Relaxed structures from a DFT study of Li on Mo's site at the top of the slip by 1/2[1-11] on (110) in Mo (Im-3m)

They can include metastable forms and reference structures, such as a clean host or a free molecule. Learned potentials proposed many of the starting structures, and made any amorphous part.

A guest at one site (LiMo119), relaxed in r2SCAN with the slip held:
120
Lattice="7.2765 -5.1453 0 1.8191 10.2905 0 0.4548 -1.2863 22.4573" pbc="T T T"
Mo 5.457 -3.859 1.028
Mo 1.818 -1.285 1.027
Mo 4.548 -1.287 1.029
Mo 7.277 -1.287 1.027
Mo 0.91 1.286 1.03
Mo 3.639 1.287 1.029
Mo 6.367 1.286 1.032
Mo 2.729 3.86 1.027
Mo 5.458 3.859 1.026
Mo 8.186 3.859 1.027
Mo 1.819 6.432 1.025
Mo 4.548 6.431 1.034
Mo 7.279 -5.145 3.26
Mo 3.639 -2.571 3.256
Mo 6.365 -2.571 3.26
Mo 2.731 -0.002 3.26
Mo 5.458 0 3.256
Mo 8.189 -0.002 3.262
Mo 1.817 2.573 3.261
Mo 4.543 2.574 3.262
Mo 7.276 2.573 3.256
Mo 3.639 5.146 3.257
Mo 6.371 5.143 3.262
Mo 2.725 7.72 3.262
Mo 5.455 -3.856 5.486
Mo 1.826 -1.291 5.489
Mo 4.548 -1.286 5.505
Mo 7.27 -1.283 5.488
Mo 0.91 1.287 5.483
Mo 3.64 1.283 5.486
Mo 6.368 1.291 5.486
Mo 2.725 3.856 5.497
Mo 5.457 3.858 5.495
Mo 8.19 3.862 5.497
Mo 1.819 6.432 5.491
Mo 4.547 6.428 5.486
Mo 7.271 -5.158 7.703
Mo 3.651 -2.578 7.709
Mo 6.398 -2.596 7.735
Mo 2.699 0.024 7.733
Mo 5.446 0.005 7.708
Mo 8.177 0.005 7.712
Mo 1.824 2.585 7.703
Mo 4.55 2.569 7.714
Mo 7.274 2.563 7.713
Mo 6.364 5.15 7.713
Mo 3.642 5.156 7.711
Mo 2.737 7.713 7.713
Mo 1.84 -1.322 9.919
Mo 4.549 -1.283 9.897
Mo 7.255 -1.254 9.921
Li 0.912 1.286 9.88
Mo 6.386 1.293 9.938
Mo 2.695 3.83 9.919
Mo 5.456 3.86 9.921
Mo 8.217 3.889 9.92
Mo 1.82 6.43 9.946
Mo 4.529 6.426 9.938
Mo 5.452 -3.858 9.974
Mo 3.644 1.284 9.97
Mo 6.821 -3.837 12.285
Mo 3.178 -1.253 12.331
Mo 5.917 -1.319 12.334
Mo 2.273 1.269 12.283
Mo 4.097 3.854 12.341
Mo 6.821 3.859 12.344
Mo 5.01 1.295 12.371
Mo 7.721 1.265 12.37
Mo 1.381 3.878 12.356
Mo 5.906 6.42 12.371
Mo 3.193 6.453 12.369
Mo 2.256 8.988 12.356
Mo 5.008 -2.574 14.556
Mo 7.732 -2.58 14.552
Mo 1.364 0.006 14.553
Mo 4.086 0.002 14.554
Mo 6.824 -0.003 14.58
Mo 3.177 2.578 14.566
Mo 5.91 2.576 14.574
Mo 8.637 2.573 14.574
Mo 2.28 5.144 14.574
Mo 5.004 5.142 14.574
Mo 7.737 5.14 14.565
Mo 4.092 7.722 14.577
Mo 6.823 -3.856 16.786
Mo 3.185 -1.285 16.789
Mo 5.909 -1.288 16.787
Mo 2.272 1.284 16.784
Mo 5 1.287 16.793
Mo 7.731 1.284 16.794
Mo 1.367 3.857 16.792
Mo 4.092 3.857 16.794
Mo 6.824 3.861 16.794
Mo 3.183 6.434 16.794
Mo 5.913 6.43 16.792
Mo 2.273 9.007 16.792
Mo 5.004 -2.572 19.023
Mo 7.731 -2.573 19.02
Mo 1.365 0.001 19.022
Mo 4.091 -0.001 19.022
Mo 6.823 -0.002 19.022
Mo 3.184 2.574 19.025
Mo 5.911 2.571 19.024
Mo 8.641 2.572 19.027
Mo 2.274 5.145 19.026
Mo 5.004 5.147 19.025
Mo 7.732 5.146 19.023
Mo 4.091 7.719 19.022
Mo 6.822 -3.859 21.254
Mo 3.183 -1.286 21.254
Mo 5.912 -1.286 21.252
Mo 2.274 1.286 21.253
Mo 5.005 1.286 21.254
Mo 7.73 1.287 21.253
Mo 1.364 3.859 21.254
Mo 4.093 3.858 21.254
Mo 6.82 3.859 21.256
Mo 3.186 6.431 21.257
Mo 5.911 6.432 21.252
Mo 2.273 9.005 21.252

A guest at one site (LiMo119), relaxed in r2SCAN with the slip held:
120
Lattice="7.2765 -5.1453 0 1.8191 10.2905 0 0.4548 -1.2863 22.4573" pbc="T T T"
Mo 5.456 -3.859 1.031
Mo 1.821 -1.287 1.03
Mo 4.547 -1.288 1.028
Mo 7.28 -1.29 1.031
Mo 0.909 1.286 1.033
Mo 3.635 1.289 1.032
Mo 6.366 1.285 1.028
Mo 2.729 3.861 1.027
Mo 5.461 3.856 1.032
Mo 8.186 3.86 1.032
Mo 1.816 6.435 1.033
Mo 4.548 6.433 1.027
Mo 7.277 -5.146 3.258
Mo 3.638 -2.572 3.273
Mo 6.363 -2.57 3.254
Mo 2.73 -0.004 3.254
Mo 5.461 0.002 3.257
Mo 8.185 0 3.264
Mo 1.817 2.568 3.269
Mo 4.547 2.573 3.264
Mo 7.279 2.578 3.269
Mo 3.637 5.143 3.256
Mo 6.365 5.148 3.254
Mo 2.732 7.715 3.254
Mo 5.48 -3.876 5.515
Mo 1.797 -1.27 5.515
Mo 4.545 -1.288 5.478
Mo 7.271 -1.283 5.488
Mo 0.917 1.297 5.469
Mo 3.645 1.281 5.487
Mo 6.362 1.278 5.489
Mo 8.179 3.848 5.47
Mo 2.734 3.867 5.488
Mo 5.451 3.865 5.488
Mo 1.825 6.428 5.488
Mo 4.55 6.434 5.479
Li 7.277 -5.145 7.689
Mo 3.637 -2.574 7.701
Mo 6.353 -2.551 7.704
Mo 2.746 0 7.709
Mo 5.456 -0.003 7.707
Mo 8.186 0 7.708
Mo 1.803 2.552 7.697
Mo 4.548 2.573 7.705
Mo 7.293 2.594 7.696
Mo 3.639 5.146 7.709
Mo 6.352 5.146 7.709
Mo 2.74 7.697 7.704
Mo 5.492 -3.887 9.866
Mo 1.784 -1.261 9.867
Mo 4.533 -1.289 9.943
Mo 7.276 -1.286 9.92
Mo 0.898 1.315 9.945
Mo 3.642 1.281 9.916
Mo 6.359 1.283 9.921
Mo 8.201 3.836 9.946
Mo 2.738 3.864 9.924
Mo 5.453 3.86 9.921
Mo 1.817 6.432 9.919
Mo 4.562 6.433 9.944
Mo 6.819 -3.86 12.343
Mo 3.174 -1.295 12.334
Mo 5 1.282 12.35
Mo 7.735 1.29 12.343
Mo 1.36 3.854 12.344
Mo 5.924 6.442 12.336
Mo 2.273 9.004 12.347
Mo 5.917 -1.274 12.361
Mo 2.274 1.287 12.35
Mo 4.096 3.864 12.355
Mo 6.823 3.857 12.352
Mo 3.179 6.42 12.359
Mo 5.001 -2.573 14.566
Mo 7.732 -2.574 14.573
Mo 1.366 -0.003 14.567
Mo 4.092 0.001 14.571
Mo 6.824 0.001 14.573
Mo 3.182 2.571 14.571
Mo 5.914 2.573 14.572
Mo 8.643 2.575 14.573
Mo 2.271 5.145 14.575
Mo 5.002 5.144 14.571
Mo 7.73 5.149 14.571
Mo 4.094 7.717 14.568
Mo 6.822 -3.86 16.793
Mo 3.183 -1.287 16.793
Mo 5.913 -1.286 16.795
Mo 2.275 1.287 16.797
Mo 5.002 1.286 16.795
Mo 7.731 1.287 16.799
Mo 1.365 3.857 16.796
Mo 4.094 3.858 16.797
Mo 6.82 3.859 16.793
Mo 3.183 6.431 16.794
Mo 5.911 6.434 16.796
Mo 2.275 9.005 16.795
Mo 5.003 -2.573 19.025
Mo 7.731 -2.571 19.029
Mo 1.364 -0.001 19.026
Mo 4.095 0 19.027
Mo 6.822 0 19.025
Mo 3.183 2.571 19.026
Mo 5.911 2.573 19.03
Mo 8.639 2.572 19.026
Mo 2.275 5.144 19.03
Mo 5.002 5.145 19.025
Mo 7.732 5.146 19.027
Mo 4.093 7.719 19.028
Mo 6.822 -3.86 21.256
Mo 3.183 -1.287 21.257
Mo 5.912 -1.286 21.26
Mo 2.275 1.287 21.254
Mo 5.003 1.285 21.253
Mo 7.732 1.286 21.256
Mo 1.364 3.859 21.252
Mo 4.093 3.859 21.261
Mo 6.821 3.859 21.256
Mo 3.182 6.431 21.255
Mo 5.913 6.432 21.256
Mo 2.274 9.006 21.257

A guest at one site (LiMo119), relaxed in r2SCAN with the slip held:
120
Lattice="7.2765 -5.1453 0 1.8191 10.2905 0 0.4548 -1.2863 22.4573" pbc="T T T"
Mo 5.454 -3.856 1.026
Mo 1.824 -1.287 1.026
Mo 4.547 -1.286 1.046
Mo 7.271 -1.285 1.026
Mo 0.911 1.286 1.029
Mo 3.641 1.283 1.026
Mo 6.37 1.289 1.028
Mo 2.726 3.854 1.041
Mo 5.457 3.859 1.034
Mo 8.19 3.865 1.041
Mo 1.819 6.432 1.036
Mo 4.546 6.428 1.029
Mo 7.267 -5.156 3.24
Mo 3.64 -2.569 3.247
Mo 5.456 -0.003 3.247
Mo 1.826 2.584 3.24
Mo 6.395 -2.591 3.285
Mo 2.702 0.018 3.286
Mo 8.182 0.003 3.261
Mo 4.553 2.568 3.26
Mo 7.268 2.564 3.26
Mo 6.362 5.149 3.261
Mo 3.646 5.154 3.26
Mo 2.734 7.715 3.26
Mo 5.436 -3.853 5.482
Mo 1.831 -1.304 5.483
Mo 4.549 -1.286 5.481
Mo 7.264 -1.269 5.485
Li 0.91 1.286 5.478
Mo 3.659 1.281 5.482
Mo 6.367 1.285 5.481
Mo 2.713 3.836 5.48
Mo 5.457 3.859 5.485
Mo 8.203 3.882 5.48
Mo 1.819 6.431 5.481
Mo 4.548 6.434 5.481
Mo 7.272 -5.148 7.719
Mo 3.64 -2.571 7.714
Mo 6.394 -2.595 7.669
Mo 2.702 0.021 7.669
Mo 5.454 -0.001 7.714
Mo 8.18 0.002 7.697
Mo 1.825 2.576 7.719
Mo 4.556 2.567 7.696
Mo 7.273 2.565 7.698
Mo 3.642 5.153 7.698
Mo 6.359 5.152 7.696
Mo 2.735 7.715 7.697
Mo 5.456 -3.859 9.938
Mo 1.826 -1.28 9.926
Mo 4.549 -1.288 9.891
Mo 7.268 -1.292 9.926
Mo 0.91 1.284 9.93
Mo 3.641 1.286 9.939
Mo 6.371 1.285 9.926
Mo 2.727 3.854 9.894
Mo 5.456 3.859 9.907
Mo 8.187 3.867 9.893
Mo 1.819 6.432 9.916
Mo 4.544 6.432 9.926
Mo 5.905 -1.291 12.349
Mo 1.365 3.862 12.342
Mo 4.091 3.85 12.335
Mo 6.826 3.865 12.336
Mo 2.274 9.002 12.342
Mo 6.821 -3.855 12.362
Mo 3.19 -1.282 12.351
Mo 2.274 1.286 12.358
Mo 5.005 1.292 12.363
Mo 7.73 1.282 12.353
Mo 3.183 6.435 12.354
Mo 5.909 6.426 12.363
Mo 5.002 -2.571 14.577
Mo 7.731 -2.574 14.573
Mo 1.365 0 14.575
Mo 4.093 -0.002 14.575
Mo 6.824 -0.003 14.575
Mo 3.182 2.575 14.576
Mo 5.912 2.574 14.569
Mo 8.638 2.574 14.573
Mo 2.276 5.143 14.57
Mo 5.003 5.145 14.572
Mo 7.733 5.143 14.571
Mo 4.091 7.721 14.572
Mo 6.821 -3.859 16.798
Mo 3.183 -1.286 16.799
Mo 5.912 -1.286 16.797
Mo 2.274 1.286 16.798
Mo 5.005 1.287 16.798
Mo 7.732 1.287 16.793
Mo 1.364 3.86 16.8
Mo 4.093 3.857 16.794
Mo 6.82 3.86 16.8
Mo 3.184 6.431 16.798
Mo 5.91 6.431 16.795
Mo 2.274 9.004 16.796
Mo 5.003 -2.572 19.031
Mo 7.732 -2.572 19.03
Mo 1.364 0 19.03
Mo 4.093 0 19.03
Mo 6.822 0.001 19.034
Mo 3.185 2.572 19.028
Mo 5.912 2.573 19.025
Mo 8.641 2.573 19.028
Mo 2.274 5.145 19.024
Mo 5.002 5.146 19.034
Mo 7.731 5.144 19.028
Mo 4.092 7.717 19.029
Mo 6.821 -3.858 21.26
Mo 3.186 -1.286 21.259
Mo 5.911 -1.288 21.255
Mo 2.273 1.286 21.262
Mo 4.999 1.289 21.261
Mo 7.73 1.284 21.255
Mo 1.369 3.856 21.261
Mo 4.093 3.86 21.256
Mo 6.826 3.857 21.26
Mo 3.18 6.435 21.262
Mo 5.912 6.433 21.255
Mo 2.273 9.004 21.261

A guest at one site (LiMo119), relaxed in r2SCAN with the slip held:
120
Lattice="7.2765 -5.1453 0 1.8191 10.2905 0 0.4548 -1.2863 22.4573" pbc="T T T"
Mo 4.546 -1.29 1.02
Mo 7.272 -1.284 1.033
Mo 0.917 1.296 1.011
Mo 3.643 1.282 1.032
Mo 6.359 1.278 1.031
Mo 8.18 3.85 1.012
Mo 2.736 3.868 1.031
Mo 5.453 3.862 1.032
Mo 1.824 6.428 1.032
Mo 4.55 6.436 1.02
Mo 5.483 -3.877 1.058
Mo 1.793 -1.268 1.059
Li 7.275 -5.145 3.255
Mo 3.638 -2.573 3.253
Mo 6.357 -2.557 3.254
Mo 2.75 -0.005 3.25
Mo 5.457 -0.001 3.254
Mo 8.186 0 3.253
Mo 1.802 2.547 3.253
Mo 4.548 2.573 3.254
Mo 7.294 2.597 3.253
Mo 3.639 5.145 3.254
Mo 6.346 5.151 3.25
Mo 2.74 7.703 3.253
Mo 5.483 -3.877 5.448
Mo 1.794 -1.268 5.449
Mo 4.547 -1.29 5.488
Mo 7.271 -1.284 5.475
Mo 0.918 1.297 5.496
Mo 3.643 1.282 5.475
Mo 6.361 1.278 5.476
Mo 8.177 3.849 5.494
Mo 2.735 3.868 5.477
Mo 5.453 3.863 5.476
Mo 1.824 6.429 5.475
Mo 4.548 6.435 5.488
Mo 7.277 -5.145 7.699
Mo 3.638 -2.573 7.684
Mo 6.363 -2.571 7.706
Mo 2.733 -0.006 7.705
Mo 5.458 0.001 7.7
Mo 8.185 0.001 7.695
Mo 1.816 2.569 7.687
Mo 4.548 2.573 7.696
Mo 7.28 2.576 7.687
Mo 3.637 5.144 7.7
Mo 6.363 5.151 7.705
Mo 2.732 7.716 7.705
Mo 5.455 -3.857 9.917
Mo 1.82 -1.289 9.917
Mo 4.548 -1.289 9.929
Mo 7.283 -1.289 9.915
Mo 0.909 1.288 9.917
Mo 3.633 1.292 9.917
Mo 6.365 1.287 9.929
Mo 2.73 3.861 9.927
Mo 5.463 3.852 9.916
Mo 8.187 3.856 9.915
Mo 1.814 6.436 9.918
Mo 4.547 6.432 9.927
Mo 6.825 -3.859 12.349
Mo 6.818 3.862 12.35
Mo 3.18 -1.289 12.353
Mo 5.915 -1.283 12.351
Mo 2.277 1.285 12.355
Mo 5.004 1.278 12.353
Mo 7.732 1.287 12.361
Mo 1.365 3.854 12.354
Mo 4.093 3.864 12.356
Mo 3.181 6.43 12.351
Mo 5.914 6.436 12.353
Mo 2.271 9.006 12.351
Mo 5.003 -2.573 14.574
Mo 7.732 -2.571 14.578
Mo 1.364 -0.001 14.575
Mo 4.095 -0.001 14.578
Mo 6.823 0 14.573
Mo 3.184 2.571 14.573
Mo 5.91 2.575 14.58
Mo 8.639 2.573 14.574
Mo 2.275 5.145 14.579
Mo 5.003 5.145 14.573
Mo 7.731 5.147 14.576
Mo 4.092 7.718 14.576
Mo 6.822 -3.86 16.799
Mo 3.183 -1.286 16.799
Mo 5.913 -1.286 16.804
Mo 2.275 1.287 16.798
Mo 5.003 1.285 16.794
Mo 7.732 1.287 16.799
Mo 1.365 3.857 16.794
Mo 4.093 3.86 16.805
Mo 6.821 3.858 16.798
Mo 3.182 6.432 16.798
Mo 5.913 6.433 16.801
Mo 2.274 9.005 16.8
Mo 5.002 -2.575 19.028
Mo 7.735 -2.575 19.034
Mo 1.363 -0.001 19.034
Mo 4.09 0.002 19.034
Mo 6.821 -0.002 19.028
Mo 3.184 2.574 19.028
Mo 5.916 2.571 19.034
Mo 8.641 2.573 19.034
Mo 2.271 5.149 19.034
Mo 5.003 5.146 19.027
Mo 7.731 5.146 19.032
Mo 4.095 7.717 19.032
Mo 6.816 -3.858 21.255
Mo 3.187 -1.29 21.254
Mo 5.915 -1.283 21.259
Mo 2.271 1.282 21.269
Mo 5.002 1.287 21.264
Mo 7.735 1.29 21.269
Mo 1.364 3.859 21.264
Mo 4.091 3.857 21.258
Mo 6.819 3.862 21.255
Mo 3.188 6.43 21.254
Mo 5.912 6.432 21.274
Mo 2.274 9.004 21.258

A guest at one site (LiMo119), relaxed in r2SCAN with the slip held:
120
Lattice="7.2765 -5.1453 0 1.8191 10.2905 0 0.4548 -1.2863 22.4573" pbc="T T T"
Mo 5.436 -3.855 1.025
Mo 1.83 -1.302 1.025
Mo 4.548 -1.286 1.025
Mo 7.264 -1.27 1.026
Li 0.911 1.288 1.022
Mo 3.659 1.282 1.023
Mo 6.366 1.285 1.025
Mo 2.712 3.835 1.025
Mo 5.457 3.858 1.026
Mo 8.204 3.882 1.025
Mo 1.819 6.431 1.024
Mo 4.549 6.433 1.025
Mo 6.394 -2.59 3.22
Mo 2.701 0.017 3.22
Mo 8.181 0.003 3.246
Mo 4.552 2.568 3.246
Mo 7.27 2.563 3.247
Mo 6.363 5.149 3.246
Mo 3.645 5.155 3.247
Mo 2.734 7.715 3.245
Mo 7.268 -5.155 3.265
Mo 3.639 -2.569 3.258
Mo 5.456 -0.004 3.258
Mo 1.827 2.583 3.264
Mo 5.455 -3.855 5.482
Mo 1.822 -1.287 5.482
Mo 4.547 -1.287 5.465
Mo 7.273 -1.284 5.482
Mo 0.909 1.286 5.479
Mo 3.641 1.283 5.481
Mo 6.369 1.289 5.479
Mo 2.725 3.854 5.466
Mo 5.458 3.859 5.472
Mo 8.19 3.863 5.466
Mo 1.819 6.431 5.473
Mo 4.546 6.428 5.479
Mo 7.277 -5.145 7.698
Mo 3.638 -2.57 7.703
Mo 6.366 -2.573 7.7
Mo 2.729 0 7.699
Mo 5.457 -0.001 7.704
Mo 8.19 -0.004 7.696
Mo 1.82 2.573 7.699
Mo 4.543 2.576 7.696
Mo 7.276 2.572 7.704
Mo 3.639 5.147 7.705
Mo 6.372 5.141 7.696
Mo 2.725 7.719 7.696
Mo 5.457 -3.857 9.92
Mo 1.818 -1.286 9.923
Mo 4.547 -1.287 9.92
Mo 7.279 -1.282 9.924
Mo 0.907 1.284 9.923
Mo 3.639 1.289 9.923
Mo 6.366 1.288 9.912
Mo 2.729 3.855 9.927
Mo 5.46 3.861 9.931
Mo 8.184 3.856 9.927
Mo 1.819 6.434 9.93
Mo 4.549 6.427 9.915
Mo 5.909 6.428 12.349
Mo 6.822 -3.858 12.355
Mo 3.184 -1.287 12.354
Mo 5.913 -1.287 12.353
Mo 2.275 1.288 12.355
Mo 5.006 1.286 12.354
Mo 7.735 1.284 12.352
Mo 1.363 3.859 12.36
Mo 4.091 3.86 12.356
Mo 6.821 3.86 12.363
Mo 3.182 6.432 12.361
Mo 2.273 9.007 12.356
Mo 5.002 -2.573 14.579
Mo 7.732 -2.573 14.578
Mo 1.364 0 14.578
Mo 4.093 0.001 14.576
Mo 6.82 0.001 14.583
Mo 3.184 2.572 14.577
Mo 5.913 2.572 14.573
Mo 8.641 2.573 14.58
Mo 2.275 5.146 14.573
Mo 5.002 5.145 14.585
Mo 7.731 5.145 14.577
Mo 4.093 7.718 14.576
Mo 6.821 -3.859 16.803
Mo 3.185 -1.286 16.802
Mo 5.912 -1.287 16.798
Mo 2.273 1.285 16.804
Mo 4.999 1.289 16.804
Mo 7.731 1.285 16.798
Mo 1.367 3.856 16.804
Mo 4.094 3.86 16.798
Mo 6.825 3.857 16.805
Mo 3.181 6.434 16.805
Mo 5.912 6.433 16.798
Mo 2.275 9.005 16.804
Mo 5.003 -2.573 19.046
Mo 7.726 -2.57 19.027
Mo 1.365 0 19.031
Mo 4.096 -0.004 19.027
Mo 6.825 0.004 19.031
Mo 3.178 2.567 19.042
Mo 5.912 2.572 19.036
Mo 8.646 2.578 19.042
Mo 2.274 5.145 19.037
Mo 5 5.141 19.031
Mo 7.728 5.149 19.027
Mo 4.097 7.716 19.028
Mo 5.911 -1.29 21.248
Mo 2.282 1.298 21.24
Mo 5.914 6.435 21.249
Mo 2.264 8.992 21.24
Mo 6.849 -3.877 21.287
Mo 3.157 -1.269 21.287
Mo 5.007 1.283 21.26
Mo 7.723 1.276 21.26
Mo 1.36 3.862 21.262
Mo 4.1 3.869 21.26
Mo 6.818 3.863 21.261
Mo 3.189 6.429 21.261
